Relaxed structures from a DFT study of the reaction Al-O + NH3 → Al-NH2 + H-O of one molecule with one Al-O bond in amorphous Zr2Al2O7

They can include metastable forms, forms that only their symmetry keeps from distorting, and reference structures, such as a clean host or a free molecule. Many lattices were held, and may come from another functional. Learned potentials proposed many of the starting structures, and made any amorphous part.

A cell of the film with the gas or its products, at a minimum along the reaction's path (20 Al, 3 H, 1 N, 70 O and 20 Zr atoms), relaxed in r2SCAN+rVV10:
114
Lattice="10.7148 -0.112 -0.1172 -0.1106 10.9551 0.1812 -0.1167 0.1838 10.5795" pbc="T T T"
O 9.409 2.433 0.045
O 4.876 0.814 0.119
O 7.778 10.65 0.133
O 8.821 7.279 0.191
Zr 9.856 0.276 0.443
O 6.825 5.363 0.546
O 1.369 7.567 0.477
O 9.42 5.052 0.856
Zr 2.948 0.305 0.974
O 3.602 9.032 0.97
O 2.767 5.248 1.247
O 0.819 3.331 1.314
Al 5.223 5.062 1.325
Al 8.089 6.186 1.502
O 7.551 3.007 1.587
O 4.762 6.704 1.64
H 9.976 7.332 1.644
O 0.895 10.734 1.604
Zr 5.517 8.562 1.828
O 9.354 9.533 1.893
Zr 9.597 3.353 2.106
Zr 2.784 7.175 2.114
O 9.876 1.254 2.261
O 3.162 2.322 2.314
N 10.504 7.33 2.522
O 7.355 7.582 2.454
H 0.374 6.605 2.699
Al 0.366 9.419 2.704
Zr 2.112 3.991 2.769
O 5.216 4.244 2.858
O 6.397 9.961 2.942
O 8.104 5.105 3.068
O 3.256 10.905 3.155
O 1.879 8.71 3.261
Zr 6.749 3.229 3.447
H 9.904 7.197 3.352
O 5.647 1.514 3.535
O 0.148 4.49 3.507
O 4.293 8.139 3.629
Zr 8.275 9.13 3.556
Al 3.862 1.492 3.696
O 2.386 5.928 3.738
Al 9.566 0.943 3.955
O 8.963 2.695 4.052
O 10.396 10.06 4.136
Al 3.12 9.505 4.228
Al 6.279 0.009 4.253
O 8.109 0.078 4.27
Al 8.112 5.952 4.583
O 1.822 2.975 4.673
O 9.018 7.476 4.715
O 6.455 6.154 5.147
O 4.631 10.078 5.082
Zr -0.052 3.64 5.345
O 7.062 8.924 5.308
O 10.539 1.154 5.466
O 3.73 1.541 5.467
Al 2.299 6.076 5.535
Zr 5.313 7.867 5.468
O 6.802 3.457 5.555
O 9.267 5.25 5.749
O 3.796 4.832 5.828
O 2.099 9.855 5.83
Al 0.383 10.482 5.891
O 6.375 0.65 5.992
O 1 7.361 6.044
O 3.399 7.446 6.124
Al 9.999 7.317 6.228
O 1.288 4.798 6.316
Zr 2.815 3.145 6.589
Zr 5.639 4.846 6.632
O 9.802 9.162 6.691
O 9.262 3.018 7.018
Al 2.191 8.408 7.019
Zr 7.486 9.945 7.049
Zr 4.341 10.99 7.001
O 5.487 9.163 7.108
Zr 7.149 2.207 7.229
Al 10.228 1.457 7.36
O 5.13 2.963 7.447
O 8.615 0.658 7.486
Al 9.003 4.858 7.482
O 5.552 6.635 7.534
O 1.057 2.566 7.672
O 0.62 10.979 7.686
O 9.578 6.636 7.835
O 3.293 1.331 7.968
O 7.312 4.464 8.017
O 6.009 0.267 8.303
O 3.408 9.224 8.257
Al -0.149 9.582 8.445
O 3.139 4.176 8.498
O 7.491 8.669 8.512
O 1.079 8.313 8.551
Al 1.729 0.979 8.78
Zr 5.192 8.088 8.814
O 9.587 4.571 9.13
O -0.019 1.341 9.399
Zr 4.307 2.701 9.395
O 6.668 2.408 9.477
O 3.503 7.104 9.612
O 1.193 5.33 9.713
Zr 10.422 6.596 9.784
O 9.69 9.634 9.77
Zr 0.446 3.386 9.916
Al 2.986 5.397 9.918
Al 2.395 8.735 9.925
Al 6.349 0.697 9.98
O 1.999 10.517 9.97
O 2.327 2.132 10.172
Zr 7.786 4.029 10.183
Al 8.012 9.029 10.194
O 4.497 4.392 10.494
O 6.158 8.728 10.544

A cell of the film with the gas or its products, at a minimum along the reaction's path (20 Al, 3 H, 1 N, 70 O and 20 Zr atoms), relaxed in r2SCAN+rVV10:
114
Lattice="10.7148 -0.112 -0.1172 -0.1106 10.9551 0.1812 -0.1167 0.1838 10.5795" pbc="T T T"
O 9.376 2.415 0.025
O 4.902 0.846 0.121
O 8.861 7.254 0.074
O 7.745 10.601 0.186
Zr 9.817 0.298 0.386
O 1.347 7.589 0.491
O 6.947 5.437 0.605
O 9.455 4.944 0.804
Zr 3.007 0.358 0.961
O 3.588 9.051 0.983
O 2.683 5.247 1.25
O 0.807 3.235 1.342
Al 5.362 5.098 1.344
O 1.017 0.043 1.377
O 7.503 3.004 1.57
Al 8.353 6.25 1.572
O 4.719 6.683 1.641
H 0.001 7.378 1.817
Zr 5.5 8.528 1.8
O 9.541 9.438 1.934
Zr 9.553 3.281 2.095
Zr 2.728 7.14 2.125
O 9.719 1.183 2.258
O 3.202 2.31 2.309
N 10.18 6.773 2.42
O 7.358 7.594 2.426
H 10.621 5.865 2.62
Zr 2.114 3.957 2.764
Al 0.444 9.829 2.757
O 5.223 4.268 2.868
O 6.376 9.932 2.925
O 8.109 5.058 3.081
O 1.683 8.695 3.232
O 3.112 10.898 3.188
H 10.309 7.266 3.302
Zr 6.732 3.222 3.448
O 5.62 1.487 3.53
O 0.14 4.402 3.491
Zr 8.281 9.093 3.508
O 4.188 8.135 3.605
Al 3.835 1.461 3.718
O 2.348 5.914 3.748
Al 9.522 0.947 3.998
O 8.935 2.676 4.065
Al 3.037 9.464 4.224
O 10.442 10.236 4.179
O 8.092 0.03 4.293
Al 6.148 10.933 4.419
Al 8.135 5.976 4.553
O 1.841 2.964 4.678
O 9.041 7.517 4.702
O 6.469 6.172 5.128
O 4.587 10.07 5.052
O 7.04 8.91 5.278
Zr -0.057 3.63 5.354
Zr 5.293 7.873 5.444
O 10.519 1.216 5.514
O 3.719 1.536 5.486
Al 2.293 6.072 5.542
O 6.793 3.455 5.554
O 9.276 5.256 5.722
O 3.794 4.846 5.825
O 2.071 9.847 5.832
Al 0.397 10.553 5.939
O 6.356 0.648 5.982
O 0.999 7.355 6.062
O 3.383 7.458 6.119
Al 9.998 7.354 6.213
O 1.288 4.789 6.314
Zr 2.823 3.158 6.599
Zr 5.647 4.862 6.613
O 9.82 9.202 6.681
O 9.245 3.037 7.019
Al 2.177 8.41 7.031
Zr 7.476 9.964 7.004
Zr 4.332 10.994 6.999
O 5.47 9.174 7.078
Zr 7.144 2.218 7.229
Al 10.22 1.497 7.391
O 5.132 2.979 7.439
O 8.612 0.669 7.49
Al 8.992 4.877 7.455
O 5.536 6.655 7.504
O 1.07 2.591 7.691
O 0.638 11.008 7.709
O 9.561 6.658 7.8
O 3.314 1.351 7.982
O 7.302 4.499 8.009
O 6.014 0.261 8.304
O 3.388 9.239 8.252
Al -0.159 9.613 8.446
O 3.193 4.221 8.508
O 7.476 8.685 8.466
O 1.056 8.331 8.57
Al 1.746 1.019 8.793
Zr 5.176 8.099 8.786
O 9.599 4.583 9.089
O -0.012 1.373 9.397
Zr 4.339 2.753 9.398
O 6.683 2.421 9.46
O 3.49 7.132 9.622
O 1.21 5.324 9.704
Zr 10.423 6.597 9.725
O 9.653 9.7 9.751
Zr 0.438 3.411 9.946
Al 3.004 5.418 9.949
Al 2.389 8.761 9.949
Al 6.367 0.712 9.975
O 2.01 10.55 9.988
Al 7.998 8.992 10.145
O 2.36 2.179 10.167
Zr 7.786 4.093 10.185
O 4.551 4.45 10.527
O 6.149 8.684 10.52

A cell of the film with the gas or its products, at a minimum along the reaction's path (20 Al, 3 H, 1 N, 70 O and 20 Zr atoms), relaxed in r2SCAN+rVV10:
114
Lattice="10.7148 -0.112 -0.1172 -0.1106 10.9551 0.1812 -0.1167 0.1838 10.5795" pbc="T T T"
O 4.856 0.815 0.13
O 9.426 2.465 0.07
O 7.765 10.718 0.094
O 8.844 7.531 0.319
Zr 9.844 0.318 0.444
O 1.31 7.542 0.529
O 7.024 5.472 0.619
O 9.544 5.154 0.834
H 9.313 8.204 0.902
Zr 2.929 0.276 0.98
O 3.56 9.018 0.978
O 0.837 3.296 1.33
O 2.727 5.219 1.255
Al 5.423 5.104 1.35
O 7.57 3.046 1.586
O 4.753 6.683 1.601
O 0.877 10.716 1.604
Al 8.339 6.274 1.714
Zr 5.508 8.558 1.809
O 9.33 9.587 1.831
H -0.06 7.282 1.974
Zr 9.614 3.359 2.126
Zr 2.781 7.106 2.149
O 9.884 1.265 2.272
O 3.204 2.301 2.342
O 7.26 7.537 2.511
N 10.065 7.352 2.679
Al 0.304 9.413 2.72
Zr 2.129 3.953 2.794
O 5.313 4.261 2.869
O 6.428 9.951 2.851
O 8.185 5.06 3.133
O 1.79 8.623 3.249
O 3.191 10.865 3.159
H 10.507 6.783 3.403
O 5.683 1.444 3.532
Zr 6.776 3.166 3.481
O 0.173 4.427 3.54
Zr 8.349 8.955 3.544
O 4.248 8.112 3.607
Al 3.897 1.423 3.7
O 2.41 5.88 3.775
Al 9.565 0.895 3.955
O 8.952 2.65 4.06
O 10.415 10.072 4.136
Al 3.057 9.454 4.217
Al 6.204 10.846 4.401
O 8.043 10.922 4.471
O 1.845 2.941 4.706
Al 8.142 5.903 4.655
O 8.913 7.462 4.928
O 4.584 10.059 5.054
O 6.46 6.118 5.175
O 6.951 8.957 5.178
Zr -0.041 3.587 5.375
Zr 5.282 7.821 5.439
O 10.537 1.142 5.478
O 3.762 1.531 5.469
O 6.808 3.422 5.582
Al 2.295 6.043 5.57
O 9.303 5.173 5.785
O 2.07 9.819 5.821
O 3.806 4.824 5.87
Al 0.38 10.475 5.9
O 6.393 0.605 5.967
O 0.994 7.32 6.098
O 3.383 7.437 6.125
O 1.301 4.756 6.343
Al 10.002 7.316 6.309
Zr 2.835 3.122 6.6
Zr 5.655 4.828 6.662
O 9.824 9.164 6.717
Zr 7.512 9.921 6.939
Al 2.184 8.398 7.034
Zr 4.352 10.978 6.98
O 9.248 2.971 7.061
O 5.5 9.147 7.066
Zr 7.146 2.163 7.246
Al 10.227 1.432 7.38
O 8.617 0.606 7.471
O 5.138 2.952 7.465
Al 9.018 4.816 7.506
O 5.52 6.616 7.554
O 1.07 2.55 7.673
O 0.638 10.976 7.694
O 9.574 6.609 7.896
O 3.314 1.328 7.974
O 7.325 4.475 8.048
O 3.408 9.232 8.236
O 6.002 0.297 8.292
O 7.484 8.65 8.438
Al -0.132 9.591 8.473
O 3.176 4.177 8.558
O 1.08 8.306 8.586
Al 1.749 0.977 8.774
Zr 5.166 8.101 8.783
O 9.629 4.535 9.141
O -0.013 1.353 9.4
Zr 4.329 2.726 9.423
O 6.663 2.433 9.5
O 3.478 7.129 9.629
O 1.248 5.324 9.693
O 9.637 9.706 9.74
Zr 10.491 6.5 9.803
Zr 0.484 3.364 9.933
Al 6.316 0.725 9.979
Al 3.051 5.404 9.975
Al 2.383 8.723 9.964
O 1.978 10.503 9.967
Al 7.912 9.174 10.062
O 2.336 2.123 10.181
Zr 7.797 4.065 10.212
O 4.618 4.45 10.525
O 6.126 8.806 10.497

A cell of the film after the reaction (20 Al, 3 H, 1 N, 70 O and 20 Zr atoms), relaxed in r2SCAN+rVV10:
114
Lattice="10.7148 -0.112 -0.1172 -0.1106 10.9551 0.1812 -0.1167 0.1838 10.5795" pbc="T T T"
O 4.858 0.793 0.127
O 9.44 2.466 0.082
O 8.616 7.315 0.068
Zr 9.864 0.342 0.462
O 1.295 7.55 0.527
O 7.026 5.447 0.636
O 9.552 5.144 0.88
Zr 2.929 0.295 0.975
O 3.54 9.031 0.984
O 2.718 5.242 1.249
O 0.854 3.316 1.326
Al 5.418 5.115 1.363
O 7.59 3.043 1.62
O 4.746 6.698 1.603
O 0.875 10.711 1.59
H 10.536 7.355 1.678
Al 8.377 6.291 1.771
Zr 5.487 8.581 1.788
O 9.26 9.675 1.842
Zr 9.634 3.378 2.145
Zr 2.76 7.119 2.137
O 9.956 1.304 2.287
O 3.223 2.328 2.325
N 9.987 7.397 2.547
O 7.229 7.547 2.496
Al 0.255 9.428 2.686
Zr 2.145 3.971 2.791
O 5.327 4.295 2.894
O 6.375 9.962 2.859
O 8.168 5.092 3.184
H 10.491 6.78 3.191
O 1.738 8.629 3.229
O 3.151 10.904 3.168
O 5.663 1.48 3.546
Zr 6.784 3.19 3.51
Zr 8.333 8.978 3.512
O 0.195 4.451 3.552
O 4.187 8.148 3.581
Al 3.875 1.456 3.709
O 2.442 5.893 3.781
Al 9.58 0.905 3.951
O 8.972 2.67 4.078
O 10.403 10.067 4.132
O 8.14 0.014 4.225
Al 3.001 9.488 4.193
Al 6.204 10.889 4.396
O 1.875 2.939 4.691
Al 8.134 5.919 4.715
O 8.958 7.465 4.885
O 4.575 10.058 5.04
O 6.986 8.982 5.174
O 6.471 6.193 5.312
Zr 5.271 7.905 5.323
Zr -0.012 3.587 5.378
O 10.553 1.132 5.475
O 3.758 1.511 5.484
O 6.82 3.47 5.607
Al 2.345 6.022 5.582
O 9.337 5.195 5.804
O 2.067 9.79 5.81
O 3.835 4.806 5.872
Al 0.374 10.454 5.899
O 6.395 0.605 5.966
O 1.051 7.305 6.097
O 3.476 7.383 6.201
O 1.333 4.745 6.347
Al 10.041 7.29 6.278
Zr 2.864 3.109 6.603
O 9.841 9.145 6.716
Zr 5.643 4.877 6.761
Al 2.223 8.381 7.04
O 5.516 9.07 7.038
Zr 7.513 9.921 6.96
Zr 4.359 10.957 6.987
O 9.295 2.979 7.057
Zr 7.165 2.19 7.234
Al 10.245 1.426 7.376
O 8.627 0.618 7.463
O 5.157 2.955 7.478
Al 9.052 4.809 7.521
O 1.101 2.536 7.666
O 0.643 10.964 7.694
O 9.609 6.608 7.884
O 3.34 1.325 7.985
O 5.59 6.452 7.965
O 7.374 4.413 8.062
O 3.415 9.263 8.212
O 6.002 0.247 8.282
O 7.503 8.722 8.487
Al -0.125 9.575 8.477
O 3.209 4.19 8.552
O 1.102 8.3 8.584
Al 1.759 0.98 8.764
Zr 5.173 8.127 8.812
O 9.636 4.55 9.171
O -0.007 1.358 9.392
Zr 4.341 2.731 9.438
O 6.65 2.413 9.511
O 1.262 5.325 9.674
O 3.453 7.171 9.655
Zr 10.512 6.515 9.792
O 9.714 9.634 9.803
Zr 0.497 3.371 9.936
Al 6.313 0.692 9.962
Al 3.066 5.425 9.965
Al 2.372 8.735 9.97
O 1.991 10.514 9.964
Al 7.99 9.206 10.137
O 2.342 2.131 10.178
Zr 7.808 4.023 10.233
H 7.769 6.956 10.273
O 6.138 8.876 10.514
O 4.604 4.45 10.551
O 7.691 10.946 10.631

A cell of the film after the reaction (20 Al, 3 H, 1 N, 70 O and 20 Zr atoms), relaxed in r2SCAN+rVV10:
114
Lattice="10.7148 -0.112 -0.1172 -0.1106 10.9551 0.1812 -0.1167 0.1838 10.5795" pbc="T T T"
O 4.883 0.76 0.113
O 9.41 2.468 0.075
O 8.876 7.26 0.128
Zr 9.858 0.275 0.439
O 1.384 7.556 0.522
O 7.113 5.36 0.653
Zr 2.955 0.267 0.975
O 3.608 9.01 0.959
O 9.91 5.259 1.1
O 2.742 5.19 1.236
O 0.844 3.245 1.332
Al 5.461 5.083 1.344
O 7.582 2.974 1.613
Al 8.378 6.324 1.647
O 4.788 6.659 1.577
O 0.906 10.707 1.59
H 10.522 7.452 1.727
H 10.537 5.404 1.838
Zr 5.534 8.547 1.799
O 9.313 9.673 1.884
Zr 2.812 7.095 2.126
Zr 9.605 3.232 2.166
O 9.933 1.228 2.294
O 3.238 2.275 2.336
O 7.286 7.525 2.463
N 10.08 7.494 2.653
Al 0.327 9.444 2.73
Zr 2.161 3.918 2.787
O 5.314 4.244 2.864
O 6.447 9.93 2.859
O 8.229 5.057 3.1
O 1.821 8.618 3.238
O 3.225 10.843 3.152
H -0.096 7.009 3.402
O 5.711 1.432 3.534
Zr 6.775 3.164 3.496
O 0.181 4.399 3.525
Zr 8.38 8.925 3.516
O 4.279 8.082 3.595
Al 3.927 1.395 3.698
O 2.42 5.861 3.75
Al 9.607 0.849 3.984
O 8.968 2.605 4.083
Al 3.098 9.429 4.208
O 10.495 10.108 4.161
Al 6.246 10.835 4.4
O 8.078 10.889 4.481
Al 8.192 5.865 4.646
O 1.872 2.941 4.697
O 8.986 7.412 4.902
O 4.63 10.032 5.04
O 6.498 6.078 5.156
O 7.016 8.903 5.197
Zr -0.024 3.587 5.399
Zr 5.336 7.795 5.42
O 10.568 1.161 5.507
O 3.773 1.503 5.463
Al 2.334 6.03 5.549
O 6.833 3.384 5.584
O 9.273 5.068 5.792
O 2.137 9.816 5.84
O 3.834 4.802 5.851
Al 0.45 10.498 5.917
O 6.414 0.586 5.962
O 1.051 7.324 6.07
O 3.436 7.411 6.12
O 1.329 4.756 6.329
Al 10.065 7.361 6.282
Zr 2.865 3.104 6.593
Zr 5.68 4.807 6.656
O 9.886 9.176 6.715
Al 2.24 8.374 7.029
Zr 7.537 9.899 6.96
Zr 4.366 10.937 6.968
O 5.528 9.108 7.056
Zr 7.167 2.134 7.232
O 9.302 2.987 7.187
Al 10.258 1.435 7.412
O 8.649 0.601 7.461
O 5.154 2.927 7.457
Al 9.027 4.838 7.564
O 5.583 6.59 7.553
O 1.108 2.559 7.684
O 0.687 10.992 7.701
O 9.634 6.594 7.819
O 3.342 1.309 7.971
O 7.318 4.419 8.048
O 3.449 9.208 8.246
O 6.019 0.225 8.267
O 7.538 8.657 8.46
Al -0.071 9.61 8.473
O 3.209 4.169 8.553
O 1.116 8.294 8.574
Al 1.776 0.997 8.79
Zr 5.23 8.075 8.784
O 9.511 4.67 9.307
O 0.004 1.358 9.407
Zr 4.341 2.692 9.418
O 6.655 2.338 9.476
O 3.521 7.104 9.614
O 1.222 5.319 9.676
Zr 10.494 6.661 9.763
O 9.744 9.622 9.78
Zr 0.459 3.41 9.939
Al 6.333 0.609 9.954
Al 3.043 5.389 9.953
Al 2.444 8.724 9.953
O 2.01 10.502 9.957
Al 8.052 9.01 10.142
O 2.362 2.13 10.185
Zr 7.707 3.939 10.188
O 4.682 4.419 10.512
O 6.19 8.738 10.51
O 7.701 10.827 10.622

A cell of the film with the gas or its products, at a minimum along the reaction's path (20 Al, 3 H, 1 N, 70 O and 20 Zr atoms), relaxed in r2SCAN+rVV10:
114
Lattice="10.9056 -0.0565 -0.1702 -0.058 10.5838 0.0321 -0.1712 0.032 10.5591" pbc="T T T"
Al 7.421 2.703 -0.075
O 9.226 3.029 -0.133
O 3.382 5.079 0.048
Zr 4.014 7.071 0.034
Al 2.291 9.419 0.25
Zr 9.876 5.247 0.309
O 0.72 4.027 0.642
O 6.314 3.888 0.668
O 4.078 9.133 0.706
O 9.07 10.414 0.986
O 8.891 6.764 1.119
Zr 6.888 10.24 1.054
O 2.311 7.021 1.268
Zr 10.596 2.495 1.409
Al 6.229 5.485 1.363
Zr 4.915 2.234 1.527
O 7.628 1.802 1.637
Zr 2.185 4.994 1.756
O 6.572 8.348 1.865
O 3.274 1.06 1.976
O 4.747 6.211 2.019
O 2.112 9.494 2.13
O 9.332 3.913 2.225
O 5.513 0.301 2.289
O 3.537 3.592 2.295
O 0.348 0.774 2.361
O 0.309 5.893 2.466
Al 3.911 9.879 2.454
Zr 8.398 7.762 2.731
Zr 1.09 7.88 2.69
O 10.256 8.775 2.77
Al 9.678 10.479 2.759
O 7.078 5.953 2.888
O 0.934 3.256 3.126
O 5.769 3.177 3.236
Al 5.579 7.287 3.223
O 8.03 9.905 3.177
Zr 2.038 1.361 3.517
Zr 7.65 2.472 3.524
O 4.302 8.469 3.611
O 2.755 5.608 3.728
O 9.489 1.433 3.819
Zr 10.42 4.591 3.859
Zr 4.197 4.171 4.228
O 9.358 6.571 4.195
O 3.45 0.02 4.405
O 6.949 7.844 4.47
O 8.455 4.043 4.641
O 1.459 7.908 4.651
O 6.72 1.149 4.822
O 3.215 2.498 4.753
O 5.43 5.818 4.926
Zr 7.558 5.817 5.088
Zr 7.259 9.794 5.114
Al 2.343 6.398 5.241
O 0.946 0.755 5.268
Al 10.398 1.663 5.342
Al 3.67 9.017 5.267
O 0.626 5.762 5.413
O 9.391 9.279 5.502
O 0.095 3.374 5.685
Zr 4.692 1.304 5.759
O 5.3 3.281 5.924
Zr 10.571 7.591 5.876
O 5.281 9.664 5.986
O 3.621 7.395 6.108
O 2.991 4.951 6.232
O 9.29 1.181 6.611
O 9.046 6.336 6.658
O 2.217 9.32 6.678
Al 1.761 0.4 6.824
O 7.04 4.758 6.922
Zr 4.87 5.716 7.038
Zr 1.015 4.596 7.134
O 7.55 9.564 7.145
Al 9.26 10.005 7.247
O 3.295 1.137 7.277
Al 6.2 3.114 7.514
O 1.136 6.824 7.524
O 5.685 1.37 7.62
O 6.251 7.248 7.732
O 10.449 8.688 7.708
Al 8.609 5.006 7.754
Al 2.939 8.036 7.773
Al 5.982 9.064 7.794
O 0.715 1.374 7.904
O 10.081 4.048 7.886
O 4.281 9.179 8.288
O 4.968 4.125 8.393
Zr 9.638 2.101 8.517
O 3.781 6.536 8.508
O 7.595 2.795 8.599
O 1.977 3.565 8.59
H 9.026 8.069 8.722
O 9.292 0.118 8.895
Zr 4.509 0.484 9.091
Al 0.517 7.824 9.119
Al 1.782 1.822 9.345
Al 7.048 6.817 9.263
Al 3.533 3.957 9.375
O 8.148 5.463 9.359
H 7.963 9.113 9.447
O 2.233 8.167 9.462
N 8.334 8.157 9.472
O 6.246 9.76 9.581
O 2.458 0.206 9.662
O -0.173 6.44 9.875
O 3.52 2.352 10.117
O 0.182 1.55 10.333
O 5.881 1.441 10.442
H 8.797 7.936 10.368
Al 10.194 10.435 10.367
O 5.869 6.543 10.462
O 0.31 9.107 10.565

A cell of the film with the gas or its products, at a minimum along the reaction's path (20 Al, 3 H, 1 N, 70 O and 20 Zr atoms), relaxed in r2SCAN+rVV10:
114
Lattice="10.9056 -0.0565 -0.1702 -0.058 10.5838 0.0321 -0.1712 0.032 10.5591" pbc="T T T"
O 9.118 2.83 -0.129
O 3.355 5.044 0.083
O 6.038 6.305 0.204
Zr 4.089 7.015 0.177
Al 2.3 9.456 0.168
Zr 9.896 5.32 0.389
O 6.116 3.701 0.468
O 0.605 4.022 0.651
O 4.05 9.066 0.722
O 9.164 -0.022 1
O 8.715 7.011 0.984
Zr 6.882 10.114 1.206
O 2.328 6.94 1.327
Zr 4.894 2.139 1.449
Zr 10.461 2.449 1.425
Al 6.102 5.106 1.606
O 7.377 1.789 1.657
O 3.208 0.981 1.81
Zr 2.111 4.935 1.772
O 2.022 9.431 2.016
O 6.442 8.284 2.054
O 9.226 3.95 2.191
O 5.423 0.248 2.304
O 3.38 3.407 2.325
O 4.665 5.939 2.274
O 0.375 0.798 2.404
O 0.177 5.96 2.422
Al 3.806 9.837 2.454
Zr 8.367 7.734 2.814
Zr 1.171 7.847 2.773
O 10.274 8.73 2.805
Al 9.709 10.448 2.777
O 7.11 5.907 2.934
O 5.8 3.506 2.967
O 0.822 3.328 3.113
O 8.021 9.857 3.158
Al 5.504 7.206 3.329
Zr 2.08 1.518 3.395
Zr 7.576 2.539 3.522
O 4.127 8.362 3.583
O 9.443 1.491 3.735
O 2.609 5.592 3.778
Zr 10.346 4.61 3.882
O 3.312 0.023 4.227
Zr 4.198 4.266 4.175
O 9.31 6.57 4.255
O 6.912 7.833 4.527
O 6.694 1.173 4.695
O 3.247 2.552 4.724
O 8.421 4.06 4.668
O 1.53 7.991 4.771
O 5.375 5.887 4.938
O 0.938 0.835 5.228
Zr 7.514 5.841 5.173
Al 3.505 9.036 5.204
Zr 7.119 9.781 5.168
Al 10.363 1.696 5.282
Al 2.325 6.409 5.338
O 0.579 5.794 5.396
O 9.238 9.215 5.524
Zr 4.667 1.312 5.626
O 5.425 3.286 5.7
O 0.009 3.413 5.697
O 5.142 9.804 5.691
Zr 10.514 7.565 5.903
O 3.612 7.449 6.201
O 2.931 4.999 6.326
O 9.271 1.181 6.562
O 8.995 6.338 6.734
O 2.409 9.471 6.748
Al 1.727 0.489 6.795
O 7.006 4.777 6.958
Zr 4.926 5.854 7.108
O 3.254 1.317 7.187
Zr 0.953 4.608 7.165
O 7.448 9.703 7.225
Al 9.242 10.027 7.208
Al 6.179 3.173 7.384
O 5.685 1.442 7.461
O 6.303 7.241 7.531
O 0.917 6.707 7.584
O 10.628 8.85 7.564
O 0.671 1.448 7.888
Al 8.486 5.063 7.93
Al 3.234 8.263 7.854
O 9.999 4.099 7.978
H 8.56 7.631 8.021
Al 6.284 8.847 8.228
O 4.879 4.104 8.267
O 4.601 9.376 8.341
Zr 9.583 2.122 8.486
O 7.536 2.82 8.537
O 3.963 6.715 8.644
O 1.929 3.595 8.663
O 9.256 0.106 8.888
Zr 4.421 0.716 8.871
Al 0.577 7.876 9.043
N 8.632 7.884 9.009
H 8.709 8.89 9.142
Al 1.699 1.865 9.349
Al 3.534 3.978 9.364
H 9.474 7.414 9.376
O 2.292 8.222 9.394
O 2.46 0.253 9.548
O 8.133 5.492 9.584
O -0.118 6.555 10.009
O 6.628 8.873 10.011
O 3.576 2.363 10.092
Al 7.331 7.109 10.191
O 5.939 1.112 10.285
O 0.173 1.57 10.346
Al 7.164 2.598 10.394
O 0.323 9.177 10.432
Al 10.18 10.468 10.358

A cell of the film after the reaction (20 Al, 3 H, 1 N, 70 O and 20 Zr atoms), relaxed in r2SCAN+rVV10:
114
Lattice="10.9056 -0.0565 -0.1702 -0.058 10.5838 0.0321 -0.1712 0.032 10.5591" pbc="T T T"
Al 7.416 2.78 -0.092
O 9.241 2.931 -0.073
Al 7.691 6.981 -0.093
O 3.385 4.969 0.088
O 6.02 6.458 0.102
Zr 4.005 6.962 0.059
Al 2.343 9.358 0.181
Zr 10.011 5.148 0.33
O 6.17 3.823 0.614
O 4.142 8.985 0.687
O 0.731 3.893 0.752
O 9.336 0.224 1.067
O 7.315 8.453 1.069
Zr 7.086 10.434 1.114
O 8.931 6.637 1.162
O 2.285 6.914 1.259
Zr 4.928 2.142 1.515
Zr 10.504 2.361 1.53
Al 6.05 5.307 1.48
O 7.501 1.915 1.707
Zr 2.175 4.913 1.831
O 3.329 0.926 1.867
O 2.113 9.38 2.003
O 4.572 5.939 2.187
O 5.566 0.142 2.274
O 9.26 3.856 2.303
O 3.338 3.318 2.443
Al 3.897 9.791 2.43
O 0.283 5.859 2.485
O 0.469 0.733 2.556
Zr 1.121 7.833 2.695
Zr 8.361 7.769 2.747
O 10.248 8.726 2.696
O 6.965 6.072 2.809
Al 9.757 10.453 2.876
O 8.031 9.885 3.115
O 0.813 3.253 3.243
O 5.714 3.274 3.166
Zr 2.148 1.481 3.445
Al 5.368 6.95 3.502
Zr 7.627 2.65 3.589
O 4.221 8.319 3.554
O 9.457 1.462 3.824
O 2.68 5.545 3.805
Zr 10.339 4.608 3.926
Zr 4.14 4.111 4.294
O 9.298 6.633 4.299
O 6.843 7.891 4.323
O 3.306 10.549 4.264
O 8.356 4.205 4.711
O 1.485 7.937 4.682
O 6.742 1.232 4.78
O 3.211 2.45 4.907
O 5.39 5.751 4.893
Zr 7.127 9.844 5.066
Al 3.571 9.002 5.187
O 0.997 0.83 5.297
Al 10.424 1.686 5.336
Al 2.309 6.381 5.313
O 0.589 5.774 5.429
Zr 7.542 6.049 5.364
O 9.356 9.263 5.461
Zr 4.713 1.272 5.746
O 5.181 9.788 5.682
O -0.017 3.423 5.79
O 5.35 3.291 5.892
Zr 10.56 7.589 5.9
O 3.612 7.387 6.107
O 2.953 4.948 6.3
O 9.36 1.189 6.651
O 2.365 9.368 6.72
Al 1.797 0.428 6.835
O 9.066 6.332 6.828
O 7.056 4.73 7.026
Zr 4.905 5.686 7.045
O 6.314 7.176 6.962
O 7.484 9.727 7.047
Zr 0.962 4.628 7.216
Al 9.248 10.009 7.208
O 3.36 1.13 7.308
Al 6.236 3.121 7.503
O 1.04 6.756 7.548
O 5.758 1.382 7.571
O 10.48 8.736 7.667
Al 3.188 8.127 7.787
O 0.752 1.327 7.976
Al 8.523 5.036 8
Al 6.414 8.658 8
O 10.051 4.091 8.069
H 8.544 7.497 8.331
O 4.656 9.094 8.264
O 4.956 4.061 8.385
Zr 9.715 2.102 8.548
O 3.956 6.587 8.542
O 7.622 2.804 8.627
O 1.964 3.531 8.624
O 9.235 0.083 8.943
H 7.233 0.033 9.033
Zr 4.605 0.462 8.987
N 7.937 7.992 8.984
Al 0.522 7.81 9.076
H 8.423 8.843 9.257
Al 1.839 1.765 9.399
Al 3.547 3.885 9.379
O 2.292 8.129 9.389
O 6.523 10.007 9.471
O 2.577 0.135 9.604
O 8.131 5.42 9.655
O -0.111 6.425 9.917
O 3.555 2.292 10.128
O 5.923 1.431 10.423
O 0.262 1.51 10.389
Al 10.245 10.44 10.367
O 0.339 9.106 10.475
